Relaxed structures from a DFT study of the reaction Si-O-H* + HfCl4 → Si-O-HfCl3* + HCl (next cycle's ligand exchange; following O-H* + SiCl4 → O-SiCl3* + HCl and then O-SiCl3* + H2O → O-SiCl2(OH)* + HCl and then O-SiCl2(OH)* + H2O → O-SiCl(OH)2* + HCl and then O-SiCl(OH)2* + H2O → O-Si(OH)3* + HCl; the grafted Si is bonded to one O of the surface) on α-cristobalite SiO2(101) with 4.9 single silanols per nm²

They can include metastable forms and reference structures, such as a clean host or a free molecule. Learned potentials proposed many of the starting structures, and made any amorphous part.

A slab (ClH17O66Si33), relaxed in r2SCAN+rVV10 with the first 40 atoms held:
117
Lattice="12.8567 0 0 -2.0524 12.6918 0 0 0 25" pbc="T T F"
H 7.08 2.814 6
H 3.353 5.987 6
H -0.375 9.16 6
H 8.755 12.333 6
H 1.73 0.184 6.474
H 10.859 3.357 6.474
H 7.132 6.53 6.474
H 3.405 9.703 6.474
O 5.86 1.102 7.332
O 2.133 4.275 7.332
O 11.262 7.448 7.332
O 7.535 10.621 7.332
Si 6.589 2.542 7.355
Si 2.862 5.715 7.355
Si -0.866 8.888 7.355
Si 8.264 12.061 7.355
Si 2.254 0.294 7.843
O 9.266 0.518 7.774
Si 11.383 3.467 7.843
O 5.539 3.691 7.774
Si 7.656 6.64 7.843
O 1.812 6.864 7.774
Si 3.929 9.813 7.843
O 10.942 10.037 7.774
O 0 2.816 7.898
O 9.129 5.989 7.898
O 5.402 9.162 7.898
O 1.675 12.335 7.898
Si 5.232 0.017 8.345
O 2.383 1.84 8.29
Si 1.505 3.19 8.345
O 11.512 5.013 8.29
Si 10.634 6.363 8.345
O 7.785 8.186 8.29
Si 6.907 9.536 8.345
O 4.058 11.358 8.29
O 7.806 2.577 8.414
O 4.078 5.75 8.414
O 0.351 8.923 8.414
O 9.48 12.096 8.414
Si 5.382 4.896 8.846
Si 10.773 11.236 8.847
Si 9.105 1.718 8.851
O 10.409 2.672 8.865
O 6.681 5.853 8.861
Si 1.65 8.063 8.854
O 2.95 9.024 8.863
O -0.775 12.187 8.868
O 5.217 0.625 9.845
O 1.533 3.79 9.846
O 10.684 7.02 9.815
O 6.938 10.203 9.813
O 8.898 1.145 10.346
O 5.229 4.323 10.345
O 1.483 7.469 10.347
O 10.516 10.641 10.323
O 9.335 5.281 11.215
O 5.5 8.528 11.2
Si 4.633 0.432 11.337
Si 0.924 3.559 11.321
Si 10.052 6.73 11.264
Si 6.3 9.932 11.263
O 0.163 2.134 11.364
O 1.776 11.725 11.424
O 8.985 7.886 11.622
O 3.657 1.66 11.72
O -0.105 4.759 11.654
O 5.283 11.121 11.659
Si 5.778 4.571 11.849
Si 11.079 10.78 11.83
Si 9.465 1.314 11.854
Si 1.994 7.672 11.872
O -0.305 10.128 11.897
O 10.929 0.657 11.982
O 7.237 3.926 12.073
O 3.474 7.067 12.091
O 5.904 6.139 12.204
O 2.101 9.241 12.241
O 9.606 2.87 12.262
Si 5.012 7.478 12.339
O -1.618 12.33 12.259
O 5.857 0.474 12.396
Si 12.453 1.014 12.39
O 2.104 3.631 12.429
Si 8.789 4.259 12.354
O 11.221 6.78 12.38
O 7.478 9.92 12.371
Si 1.178 10.555 12.37
Si 8.773 9.03 12.75
O 8.446 0.543 12.848
Si 3.465 2.849 12.809
O 4.732 3.841 12.832
Si -0.326 5.915 12.768
O 0.964 6.886 12.84
O 10.073 9.991 12.824
Si 5.098 12.277 12.774
O 8.99 4.95 13.815
O 5.215 8.167 13.802
O 12.593 1.597 13.897
O 1.162 11.026 13.902
H 9.882 4.895 14.185
O -0.703 5.254 14.207
H 6.111 8.12 14.164
O 8.396 8.34 14.175
O 4.782 11.62 14.237
O 3.269 2.285 14.32
H 4.96 10.679 14.349
H 8.782 7.479 14.368
H 0.109 0.989 14.55
H -0.17 4.52 14.527
H 4.008 1.792 14.719
H 2.158 1.091 14.956
H 3.275 12.344 15.136
O 1.88 0.213 15.295
Si 1.077 11.872 15.271
O 4.492 0.063 15.424
Cl 0.838 10.543 16.781

A slab (H18O67Si33), relaxed in r2SCAN+rVV10 with the first 40 atoms held:
118
Lattice="12.8567 0 0 -2.0524 12.6918 0 0 0 25" pbc="T T F"
H 7.08 2.814 6
H 3.353 5.987 6
H -0.375 9.16 6
H 8.755 12.333 6
H 1.73 0.184 6.474
H 10.859 3.357 6.474
H 7.132 6.53 6.474
H 3.405 9.703 6.474
O 5.86 1.102 7.332
O 2.133 4.275 7.332
O 11.262 7.448 7.332
O 7.535 10.621 7.332
Si 6.589 2.542 7.355
Si 2.862 5.715 7.355
Si -0.866 8.888 7.355
Si 8.264 12.061 7.355
Si 2.254 0.294 7.843
O 9.266 0.518 7.774
Si 11.383 3.467 7.843
O 5.539 3.691 7.774
Si 7.656 6.64 7.843
O 1.812 6.864 7.774
Si 3.929 9.813 7.843
O 10.942 10.037 7.774
O 0 2.816 7.898
O 9.129 5.989 7.898
O 5.402 9.162 7.898
O 1.675 12.335 7.898
Si 5.232 0.017 8.345
O 2.383 1.84 8.29
Si 1.505 3.19 8.345
O 11.512 5.013 8.29
Si 10.634 6.363 8.345
O 7.785 8.186 8.29
Si 6.907 9.536 8.345
O 4.058 11.358 8.29
O 7.806 2.577 8.414
O 4.078 5.75 8.414
O 0.351 8.923 8.414
O 9.48 12.096 8.414
Si 5.383 4.897 8.845
Si 10.773 11.236 8.847
Si 9.105 1.718 8.852
O 10.409 2.671 8.865
O 6.681 5.854 8.862
Si 1.65 8.064 8.854
O 2.95 9.024 8.864
O -0.774 12.186 8.868
O 5.213 0.62 9.847
O 1.535 3.789 9.846
O 10.687 7.021 9.814
O 6.938 10.204 9.813
O 8.898 1.147 10.348
O 5.232 4.324 10.345
O 1.481 7.472 10.348
O 10.511 10.642 10.322
O 9.332 5.281 11.208
O 5.491 8.536 11.199
Si 4.633 0.435 11.342
Si 0.925 3.557 11.32
Si 10.05 6.73 11.26
Si 6.298 9.935 11.263
O 0.167 2.131 11.365
O 1.776 11.729 11.444
O -0.107 4.756 11.648
O 8.982 7.885 11.615
O 3.659 1.667 11.718
O 5.286 11.128 11.657
Si 5.775 4.577 11.85
Si 11.077 10.778 11.829
Si 9.464 1.319 11.857
Si 1.989 7.675 11.874
O -0.306 10.127 11.888
O 10.929 0.662 11.985
O 7.235 3.935 12.083
O 3.469 7.069 12.092
O 5.902 6.147 12.2
O 2.096 9.243 12.246
O 9.604 2.875 12.265
Si 5.007 7.483 12.337
O -1.62 12.327 12.259
O 5.862 0.483 12.395
Si 12.454 1.013 12.392
O 2.103 3.634 12.43
Si 8.788 4.264 12.353
O 11.218 6.779 12.377
O 7.475 9.917 12.371
Si 1.17 10.556 12.383
Si 8.771 9.026 12.746
Si 3.464 2.852 12.811
O 4.727 3.852 12.831
Si -0.33 5.911 12.763
O 0.959 6.883 12.839
O 10.07 9.989 12.822
Si 5.1 12.282 12.774
O 8.448 0.548 12.852
O 8.999 4.964 13.811
O 5.211 8.171 13.802
O 12.596 1.59 13.901
O 1.135 11.014 13.915
H 9.898 4.92 14.166
O -0.71 5.241 14.198
H 6.11 8.133 14.156
O 8.401 8.326 14.169
O 4.786 11.621 14.235
O 3.274 2.286 14.32
H 8.755 7.444 14.328
H 4.925 10.671 14.329
H 0.151 0.987 14.538
H -0.201 4.479 14.49
H 3.994 1.743 14.698
H 2.153 1.106 14.974
H 3.253 12.369 15.116
O 1.871 0.233 15.315
Si 1.058 11.867 15.28
O 4.469 0.088 15.398
O 0.885 10.761 16.449
H 0.716 11.077 17.337

A slab (H18O67Si33), relaxed in r2SCAN+rVV10 with the first 40 atoms held:
118
Lattice="12.8567 0 0 -2.0524 12.6918 0 0 0 25" pbc="T T F"
H 7.08 2.814 6
H 3.353 5.987 6
H -0.375 9.16 6
H 8.755 12.333 6
H 1.73 0.184 6.474
H 10.859 3.357 6.474
H 7.132 6.53 6.474
H 3.405 9.703 6.474
O 5.86 1.102 7.332
O 2.133 4.275 7.332
O 11.262 7.448 7.332
O 7.535 10.621 7.332
Si 6.589 2.542 7.355
Si 2.862 5.715 7.355
Si -0.866 8.888 7.355
Si 8.264 12.061 7.355
Si 2.254 0.294 7.843
O 9.266 0.518 7.774
Si 11.383 3.467 7.843
O 5.539 3.691 7.774
Si 7.656 6.64 7.843
O 1.812 6.864 7.774
Si 3.929 9.813 7.843
O 10.942 10.037 7.774
O 0 2.816 7.898
O 9.129 5.989 7.898
O 5.402 9.162 7.898
O 1.675 12.335 7.898
Si 5.232 0.017 8.345
O 2.383 1.84 8.29
Si 1.505 3.19 8.345
O 11.512 5.013 8.29
Si 10.634 6.363 8.345
O 7.785 8.186 8.29
Si 6.907 9.536 8.345
O 4.058 11.358 8.29
O 7.806 2.577 8.414
O 4.078 5.75 8.414
O 0.351 8.923 8.414
O 9.48 12.096 8.414
Si 5.383 4.896 8.846
Si 10.773 11.236 8.847
Si 9.105 1.719 8.851
O 10.409 2.672 8.866
O 6.681 5.853 8.861
Si 1.65 8.063 8.853
O 2.949 9.023 8.863
O -0.775 12.187 8.868
O 5.211 0.62 9.847
O 1.536 3.792 9.844
O 10.687 7.023 9.814
O 6.94 10.202 9.814
O 8.898 1.149 10.347
O 5.233 4.324 10.346
O 1.479 7.466 10.345
O 10.519 10.64 10.323
O 9.334 5.288 11.212
O 5.49 8.542 11.208
Si 4.634 0.443 11.344
Si 0.929 3.566 11.321
Si 10.053 6.737 11.262
Si 6.3 9.941 11.266
O 0.167 2.142 11.369
O 1.775 11.739 11.459
O -0.101 4.768 11.647
O 8.986 7.894 11.616
O 3.663 1.677 11.721
O 5.292 11.137 11.657
Si 5.779 4.578 11.85
Si 11.081 10.785 11.83
Si 9.469 1.322 11.854
Si 1.992 7.675 11.867
O -0.302 10.133 11.903
O 10.933 0.666 11.977
O 7.239 3.936 12.079
O 3.471 7.064 12.087
O 5.907 6.15 12.196
O 2.104 9.243 12.231
O 9.609 2.88 12.258
Si 5.007 7.482 12.337
O -1.615 12.336 12.252
O 5.867 0.494 12.392
Si 12.456 1.02 12.392
O 2.108 3.646 12.429
Si 8.791 4.267 12.352
O 11.221 6.787 12.379
O 7.476 9.922 12.375
Si 1.179 10.556 12.389
Si 8.775 9.034 12.748
Si 3.467 2.862 12.815
O 4.732 3.858 12.836
Si -0.326 5.92 12.764
O 0.961 6.897 12.844
O 10.073 9.998 12.824
Si 5.103 12.293 12.773
O 8.454 0.554 12.852
O 9 4.961 13.812
O 5.201 8.158 13.808
O 12.587 1.592 13.902
O 1.161 10.975 13.934
H 9.896 4.909 14.175
O -0.7 5.253 14.202
H 6.096 8.113 14.171
O 8.409 8.335 14.172
O 4.779 11.635 14.233
O 3.268 2.299 14.322
H 8.775 7.46 14.34
H 4.978 10.699 14.351
H 0.137 0.988 14.542
H -0.192 4.489 14.494
H 3.981 1.749 14.706
H 2.143 1.098 14.942
H 3.239 12.382 15.109
O 1.855 0.221 15.267
Si 1.046 11.869 15.284
O 4.452 0.097 15.384
H 1.067 9.952 16.428
O 0.821 10.871 16.536

A slab (H18O67Si33), relaxed in r2SCAN+rVV10 with the first 40 atoms held:
118
Lattice="12.8567 0 0 -2.0524 12.6918 0 0 0 25" pbc="T T F"
H 7.08 2.814 6
H 3.353 5.987 6
H -0.375 9.16 6
H 8.755 12.333 6
H 1.73 0.184 6.474
H 10.859 3.357 6.474
H 7.132 6.53 6.474
H 3.405 9.703 6.474
O 5.86 1.102 7.332
O 2.133 4.275 7.332
O 11.262 7.448 7.332
O 7.535 10.621 7.332
Si 6.589 2.542 7.355
Si 2.862 5.715 7.355
Si -0.866 8.888 7.355
Si 8.264 12.061 7.355
Si 2.254 0.294 7.843
O 9.266 0.518 7.774
Si 11.383 3.467 7.843
O 5.539 3.691 7.774
Si 7.656 6.64 7.843
O 1.812 6.864 7.774
Si 3.929 9.813 7.843
O 10.942 10.037 7.774
O 0 2.816 7.898
O 9.129 5.989 7.898
O 5.402 9.162 7.898
O 1.675 12.335 7.898
Si 5.232 0.017 8.345
O 2.383 1.84 8.29
Si 1.505 3.19 8.345
O 11.512 5.013 8.29
Si 10.634 6.363 8.345
O 7.785 8.186 8.29
Si 6.907 9.536 8.345
O 4.058 11.358 8.29
O 7.806 2.577 8.414
O 4.078 5.75 8.414
O 0.351 8.923 8.414
O 9.48 12.096 8.414
Si 5.383 4.896 8.845
Si 10.773 11.236 8.847
Si 9.105 1.718 8.851
O 10.409 2.672 8.865
O 6.681 5.854 8.861
Si 1.65 8.064 8.853
O 2.95 9.024 8.863
O -0.774 12.187 8.868
O 5.208 0.617 9.849
O 1.537 3.794 9.844
O 10.687 7.023 9.814
O 6.939 10.204 9.813
O 8.897 1.148 10.347
O 5.234 4.321 10.344
O 1.484 7.467 10.346
O 10.515 10.641 10.323
O 9.333 5.289 11.213
O 5.49 8.546 11.208
Si 4.638 0.446 11.349
Si 0.931 3.565 11.32
Si 10.054 6.736 11.262
Si 6.3 9.944 11.265
O 0.174 2.139 11.366
O 1.779 11.742 11.476
O -0.103 4.764 11.647
O 8.988 7.895 11.617
O 3.667 1.68 11.723
O 5.292 11.141 11.658
Si 5.781 4.579 11.846
Si 11.083 10.784 11.828
Si 9.473 1.323 11.852
Si 1.995 7.675 11.87
O -0.301 10.131 11.891
O 10.937 0.666 11.972
O 7.239 3.934 12.078
O 3.474 7.067 12.094
O 5.912 6.151 12.186
O 2.103 9.243 12.237
O 9.613 2.88 12.256
Si 5.012 7.483 12.337
O -1.612 12.333 12.252
O 5.874 0.502 12.392
Si 12.459 1.018 12.39
O 2.109 3.649 12.428
Si 8.791 4.265 12.352
O 11.223 6.785 12.379
O 7.479 9.926 12.372
Si 1.175 10.554 12.393
Si 8.776 9.036 12.747
Si 3.469 2.866 12.815
O 4.732 3.865 12.835
Si -0.325 5.917 12.763
O 0.963 6.893 12.842
O 10.076 9.997 12.825
Si 5.107 12.296 12.774
O 8.461 0.554 12.853
O 8.999 4.957 13.813
O 5.216 8.154 13.809
O 12.588 1.591 13.9
O 1.139 10.963 13.942
H 9.894 4.905 14.176
O -0.698 5.251 14.202
H 6.117 8.117 14.16
O 8.401 8.34 14.171
O 4.779 11.64 14.234
O 3.272 2.305 14.323
H 8.774 7.47 14.349
H 4.989 10.708 14.359
H 0.152 0.993 14.537
H -0.193 4.485 14.493
H 3.983 1.751 14.705
H 2.15 1.109 14.936
H 3.234 12.378 15.106
O 1.853 0.233 15.258
Si 1.038 11.872 15.283
O 4.446 0.097 15.372
H 0.996 9.954 16.426
O 0.82 10.887 16.546

A slab (H18O67Si33), relaxed in r2SCAN+rVV10 with the first 40 atoms held:
118
Lattice="12.8567 0 0 -2.0524 12.6918 0 0 0 25" pbc="T T F"
H 7.08 2.814 6
H 3.353 5.987 6
H -0.375 9.16 6
H 8.755 12.333 6
H 1.73 0.184 6.474
H 10.859 3.357 6.474
H 7.132 6.53 6.474
H 3.405 9.703 6.474
O 5.86 1.102 7.332
O 2.133 4.275 7.332
O 11.262 7.448 7.332
O 7.535 10.621 7.332
Si 6.589 2.542 7.355
Si 2.862 5.715 7.355
Si -0.866 8.888 7.355
Si 8.264 12.061 7.355
Si 2.254 0.294 7.843
O 9.266 0.518 7.774
Si 11.383 3.467 7.843
O 5.539 3.691 7.774
Si 7.656 6.64 7.843
O 1.812 6.864 7.774
Si 3.929 9.813 7.843
O 10.942 10.037 7.774
O 0 2.816 7.898
O 9.129 5.989 7.898
O 5.402 9.162 7.898
O 1.675 12.335 7.898
Si 5.232 0.017 8.345
O 2.383 1.84 8.29
Si 1.505 3.19 8.345
O 11.512 5.013 8.29
Si 10.634 6.363 8.345
O 7.785 8.186 8.29
Si 6.907 9.536 8.345
O 4.058 11.358 8.29
O 7.806 2.577 8.414
O 4.078 5.75 8.414
O 0.351 8.923 8.414
O 9.48 12.096 8.414
Si 5.382 4.896 8.845
Si 10.773 11.236 8.846
Si 9.105 1.718 8.85
O 10.409 2.672 8.865
O 6.681 5.853 8.862
Si 1.651 8.064 8.853
O 2.95 9.024 8.863
O -0.775 12.187 8.868
O 5.218 0.626 9.845
O 1.533 3.789 9.846
O 10.682 7.018 9.817
O 6.938 10.205 9.813
O 8.899 1.14 10.344
O 5.229 4.322 10.344
O 1.485 7.472 10.347
O 10.516 10.639 10.321
O 9.332 5.286 11.224
O 5.505 8.531 11.204
Si 4.636 0.436 11.338
Si 0.926 3.563 11.323
Si 10.053 6.733 11.268
Si 6.303 9.935 11.264
O 0.161 2.141 11.373
O 1.781 11.728 11.428
O 8.99 7.893 11.628
O 3.659 1.663 11.719
O -0.1 4.767 11.653
O 5.285 11.124 11.661
Si 5.779 4.569 11.847
Si 11.087 10.782 11.824
Si 9.469 1.312 11.85
Si 1.999 7.678 11.871
O -0.298 10.127 11.887
O 10.932 0.653 11.978
O 7.238 3.922 12.072
O 3.478 7.068 12.089
O 5.908 6.138 12.2
O 2.108 9.246 12.24
O -1.607 12.333 12.245
O 9.611 2.869 12.253
Si 5.016 7.476 12.338
O 5.862 0.481 12.395
Si 12.456 1.012 12.39
O 2.108 3.636 12.429
Si 8.789 4.254 12.355
O 11.223 6.783 12.383
O 7.482 9.927 12.37
Si 1.181 10.559 12.374
O 8.451 0.545 12.847
Si 3.466 2.85 12.81
O 4.733 3.844 12.832
Si -0.321 5.922 12.768
O 0.968 6.893 12.84
Si 8.779 9.042 12.75
O 10.081 10 12.823
Si 5.101 12.281 12.774
O 8.99 4.929 13.823
O 5.22 8.158 13.805
O 12.591 1.572 13.905
O 1.154 11.026 13.903
H 9.883 4.874 14.188
O -0.692 5.26 14.209
H 6.118 8.114 14.162
O 8.402 8.364 14.182
O 4.786 11.628 14.239
O 3.27 2.285 14.32
H 4.951 10.685 14.347
H 8.824 7.529 14.404
H 0.142 0.963 14.538
H -0.142 4.542 14.534
H 3.993 1.752 14.704
H 2.144 1.094 14.979
H 3.254 12.368 15.129
O 1.87 0.219 15.32
Si 1.063 11.86 15.279
O 4.47 0.081 15.418
O 0.881 10.738 16.432
H 0.691 11.042 17.32

A slab (H18O67Si33), relaxed in r2SCAN+rVV10 with the first 40 atoms held:
118
Lattice="12.8567 0 0 -2.0524 12.6918 0 0 0 27.5" pbc="T T F"
H 7.08 2.814 6
H 3.353 5.987 6
H -0.375 9.16 6
H 8.755 12.333 6
H 1.73 0.184 6.474
H 10.859 3.357 6.474
H 7.132 6.53 6.474
H 3.405 9.703 6.474
O 5.86 1.102 7.332
O 2.133 4.275 7.332
O 11.262 7.448 7.332
O 7.535 10.621 7.332
Si 6.589 2.542 7.355
Si 2.862 5.715 7.355
Si -0.866 8.888 7.355
Si 8.264 12.061 7.355
Si 2.254 0.294 7.843
O 9.266 0.518 7.774
Si 11.383 3.467 7.843
O 5.539 3.691 7.774
Si 7.656 6.64 7.843
O 1.812 6.864 7.774
Si 3.929 9.813 7.843
O 10.942 10.037 7.774
O 0 2.816 7.898
O 9.129 5.989 7.898
O 5.402 9.162 7.898
O 1.675 12.335 7.898
Si 5.232 0.017 8.345
O 2.383 1.84 8.29
Si 1.505 3.19 8.345
O 11.512 5.013 8.29
Si 10.634 6.363 8.345
O 7.785 8.186 8.29
Si 6.907 9.536 8.345
O 4.058 11.358 8.29
O 7.806 2.577 8.414
O 4.078 5.75 8.414
O 0.351 8.923 8.414
O 9.48 12.096 8.414
Si 5.383 4.896 8.845
Si 10.773 11.236 8.846
Si 9.105 1.718 8.851
O 10.409 2.672 8.865
O 6.681 5.853 8.861
Si 1.65 8.064 8.854
O 2.95 9.024 8.863
O -0.775 12.187 8.868
O 5.214 0.622 9.847
O 1.534 3.789 9.846
O 10.686 7.02 9.815
O 6.939 10.204 9.813
O 8.899 1.148 10.348
O 5.23 4.325 10.345
O 1.483 7.471 10.348
O 10.512 10.64 10.322
O 9.335 5.28 11.211
O 5.497 8.533 11.199
Si 4.633 0.434 11.34
Si 0.926 3.558 11.322
Si 10.052 6.729 11.262
Si 6.3 9.935 11.263
O 0.166 2.133 11.368
O 1.775 11.729 11.439
O 8.983 7.884 11.618
O 3.66 1.666 11.72
O -0.106 4.758 11.651
O 5.285 11.126 11.657
Si 5.776 4.576 11.85
Si 11.078 10.777 11.828
Si 9.465 1.317 11.857
Si 1.991 7.676 11.874
O -0.305 10.126 11.889
O 10.929 0.662 11.985
O 7.235 3.932 12.077
O 3.472 7.069 12.094
O 5.904 6.145 12.202
O 2.098 9.243 12.245
O 9.604 2.873 12.267
Si 5.01 7.483 12.337
O -1.618 12.327 12.256
O 5.86 0.48 12.395
Si 12.455 1.012 12.393
O 2.104 3.634 12.431
Si 8.787 4.263 12.353
O 11.219 6.779 12.38
O 7.477 9.919 12.371
Si 1.172 10.556 12.38
Si 8.772 9.028 12.746
Si 3.465 2.852 12.811
O 4.73 3.85 12.833
Si -0.327 5.913 12.766
O 0.962 6.886 12.84
O 10.072 9.989 12.823
Si 5.099 12.28 12.774
O 8.447 0.546 12.851
O 8.993 4.961 13.812
O 5.214 8.171 13.801
O 12.596 1.583 13.904
O 1.139 11.016 13.912
H 9.888 4.912 14.174
O -0.703 5.246 14.203
H 6.114 8.135 14.154
O 8.4 8.33 14.17
O 4.786 11.618 14.235
O 3.274 2.287 14.321
H 8.76 7.452 14.336
H 4.928 10.669 14.329
H 0.156 0.979 14.537
H -0.185 4.493 14.502
H 3.995 1.747 14.7
H 2.151 1.104 14.975
H 3.251 12.365 15.122
O 1.869 0.231 15.314
Si 1.056 11.865 15.279
O 4.468 0.084 15.404
O 0.878 10.755 16.444
H 0.702 11.069 17.331

A slab (Cl4H18HfO67Si33), relaxed in r2SCAN+rVV10 with the first 40 atoms held:
123
Lattice="12.8567 0 0 -2.0524 12.6918 0 0 0 27.5" pbc="T T F"
H 7.08 2.814 6
H 3.353 5.987 6
H -0.375 9.16 6
H 8.755 12.333 6
H 1.73 0.184 6.474
H 10.859 3.357 6.474
H 7.132 6.53 6.474
H 3.405 9.703 6.474
O 5.86 1.102 7.332
O 2.133 4.275 7.332
O 11.262 7.448 7.332
O 7.535 10.621 7.332
Si 6.589 2.542 7.355
Si 2.862 5.715 7.355
Si -0.866 8.888 7.355
Si 8.264 12.061 7.355
Si 2.254 0.294 7.843
O 9.266 0.518 7.774
Si 11.383 3.467 7.843
O 5.539 3.691 7.774
Si 7.656 6.64 7.843
O 1.812 6.864 7.774
Si 3.929 9.813 7.843
O 10.942 10.037 7.774
O 0 2.816 7.898
O 9.129 5.989 7.898
O 5.402 9.162 7.898
O 1.675 12.335 7.898
Si 5.232 0.017 8.345
O 2.383 1.84 8.29
Si 1.505 3.19 8.345
O 11.512 5.013 8.29
Si 10.634 6.363 8.345
O 7.785 8.186 8.29
Si 6.907 9.536 8.345
O 4.058 11.358 8.29
O 7.806 2.577 8.414
O 4.078 5.75 8.414
O 0.351 8.923 8.414
O 9.48 12.096 8.414
Si 9.101 1.718 8.85
Si 5.379 4.894 8.846
Si 10.773 11.24 8.846
O 10.411 2.666 8.867
O 6.682 5.847 8.863
Si 1.652 8.065 8.86
O 2.953 9.022 8.863
O -0.774 12.189 8.869
O 5.243 0.635 9.84
O 1.566 3.812 9.83
O 10.672 6.969 9.84
O 6.946 10.187 9.819
O 8.865 1.148 10.341
O 5.19 4.308 10.336
O 10.51 10.687 10.338
O 1.485 7.509 10.37
O 0.198 2.074 11.244
O 5.589 8.441 11.21
Si 4.678 0.343 11.323
Si 0.946 3.519 11.281
O 9.318 5.229 11.276
Si 10.069 6.662 11.305
Si 6.335 9.876 11.276
O 1.876 11.602 11.311
O -0.112 4.675 11.643
O 3.631 1.508 11.735
O 9.018 7.825 11.682
O 5.288 11.031 11.682
Si 5.755 4.49 11.841
Si 11.084 10.784 11.842
O 10.915 0.632 11.903
Si 9.427 1.266 11.852
Si 2 7.656 11.905
O -0.289 10.165 11.869
O 7.216 3.827 11.996
O 3.495 7.079 12.081
Si 12.424 1.008 12.279
O 9.59 2.806 12.321
O 5.882 6.043 12.251
O -1.643 12.335 12.337
O 5.878 0.39 12.397
O 2.115 3.535 12.398
Si 8.744 4.186 12.378
O 11.255 6.677 12.405
Si 5.046 7.422 12.353
O 2.045 9.199 12.385
O 7.525 9.887 12.369
Si 1.196 10.569 12.354
O 8.456 0.453 12.841
Si 3.463 2.722 12.781
O 4.719 3.723 12.814
Si -0.288 5.819 12.79
O 1.007 6.782 12.838
Si 8.808 8.997 12.78
O 10.125 9.937 12.818
Si 5.102 12.181 12.812
O 12.527 1.759 13.77
H 12.229 2.686 13.783
O 8.882 4.868 13.844
O 5.25 8.109 13.814
O 1.158 11.29 13.794
O -0.584 5.072 14.194
H 6.138 8.048 14.193
O 8.431 8.36 14.226
O 3.29 2.069 14.271
O 4.796 11.533 14.262
H 5.084 10.628 14.416
H 9.387 4.398 14.516
H 8.901 7.57 14.51
H 2.248 0.94 14.748
H 0.104 4.849 14.835
H 3 2.682 14.972
O 1.657 0.244 15.164
Si 0.437 11.47 15.237
Cl 9.447 11.879 15.257
H -1.58 10.533 15.479
O -0.637 10.329 15.567
Hf 12.655 1.148 16.004
Cl 1.19 3.201 16.132
H 2.493 11.651 16.063
Cl 10.693 2.469 16.177
O 1.586 11.538 16.359
Cl 0.208 0.431 18.164

A slab (Cl4H18HfO67Si33), relaxed in r2SCAN+rVV10 with the first 40 atoms held:
123
Lattice="12.8567 0 0 -2.0524 12.6918 0 0 0 27.5" pbc="T T F"
H 7.08 2.814 6
H 3.353 5.987 6
H -0.375 9.16 6
H 8.755 12.333 6
H 1.73 0.184 6.474
H 10.859 3.357 6.474
H 7.132 6.53 6.474
H 3.405 9.703 6.474
O 5.86 1.102 7.332
O 2.133 4.275 7.332
O 11.262 7.448 7.332
O 7.535 10.621 7.332
Si 6.589 2.542 7.355
Si 2.862 5.715 7.355
Si -0.866 8.888 7.355
Si 8.264 12.061 7.355
Si 2.254 0.294 7.843
O 9.266 0.518 7.774
Si 11.383 3.467 7.843
O 5.539 3.691 7.774
Si 7.656 6.64 7.843
O 1.812 6.864 7.774
Si 3.929 9.813 7.843
O 10.942 10.037 7.774
O 0 2.816 7.898
O 9.129 5.989 7.898
O 5.402 9.162 7.898
O 1.675 12.335 7.898
Si 5.232 0.017 8.345
O 2.383 1.84 8.29
Si 1.505 3.19 8.345
O 11.512 5.013 8.29
Si 10.634 6.363 8.345
O 7.785 8.186 8.29
Si 6.907 9.536 8.345
O 4.058 11.358 8.29
O 7.806 2.577 8.414
O 4.078 5.75 8.414
O 0.351 8.923 8.414
O 9.48 12.096 8.414
Si 5.38 4.895 8.84
Si 10.775 11.239 8.846
Si 9.103 1.719 8.85
O 10.412 2.668 8.866
O 6.681 5.849 8.862
Si 1.652 8.063 8.858
O 2.95 9.025 8.863
O -0.774 12.19 8.868
O 5.224 0.623 9.846
O 1.564 3.812 9.829
O 10.68 6.981 9.835
O 6.923 10.196 9.82
O 8.892 1.151 10.348
O 5.201 4.291 10.323
O 10.517 10.684 10.336
O 1.491 7.476 10.356
O 5.544 8.496 11.233
Si 4.665 0.38 11.34
O 0.22 2.092 11.288
Si 0.951 3.544 11.286
O 9.325 5.245 11.257
Si 10.072 6.679 11.298
Si 6.323 9.91 11.289
O 1.848 11.651 11.403
O -0.115 4.697 11.631
O 3.644 1.573 11.742
O 9.013 7.836 11.669
O 5.305 11.084 11.725
Si 5.786 4.517 11.814
Si 11.101 10.774 11.839
O 10.944 0.648 11.935
Si 9.463 1.292 11.854
Si 2.016 7.635 11.884
O -0.277 10.142 11.857
O 7.235 3.832 11.983
O 3.504 7.037 12.069
O 5.935 6.079 12.167
Si 12.461 1.002 12.308
O 9.624 2.836 12.307
Si 5.048 7.421 12.345
O 2.087 9.189 12.315
O -1.612 12.327 12.322
O 5.88 0.448 12.398
O 2.127 3.599 12.394
Si 8.761 4.204 12.363
O 11.251 6.691 12.407
O 7.527 9.903 12.367
Si 1.2 10.532 12.378
Si 3.483 2.801 12.775
O 4.738 3.801 12.808
Si -0.288 5.834 12.785
O 1.007 6.798 12.834
Si 8.808 9.006 12.772
O 10.131 9.932 12.805
Si 5.111 12.259 12.822
O 8.481 0.502 12.854
O -0.265 1.712 13.817
O 8.886 4.889 13.829
O 5.242 8.032 13.833
H 12.346 2.654 13.853
O 1.138 11.091 13.876
O -0.577 5.078 14.188
H 6.139 8.015 14.192
O 8.418 8.364 14.212
O 3.338 2.174 14.275
O 4.749 11.688 14.301
H 9.431 4.45 14.49
H 8.904 7.589 14.509
H 5.322 11.024 14.694
H 2.381 1.051 14.767
H 0.112 4.869 14.833
H 3.075 2.789 14.983
O 1.855 0.302 15.189
Si 0.843 11.679 15.345
Cl 9.681 11.771 15.295
H 3.04 12.109 15.475
Hf -0.058 1.052 16.029
O 2.216 12.243 15.963
Cl 1.203 3.211 16.142
O 0.075 10.569 16.214
Cl 10.798 2.284 16.342
H -0.379 10.836 17.019
Cl 0.52 0.291 18.165
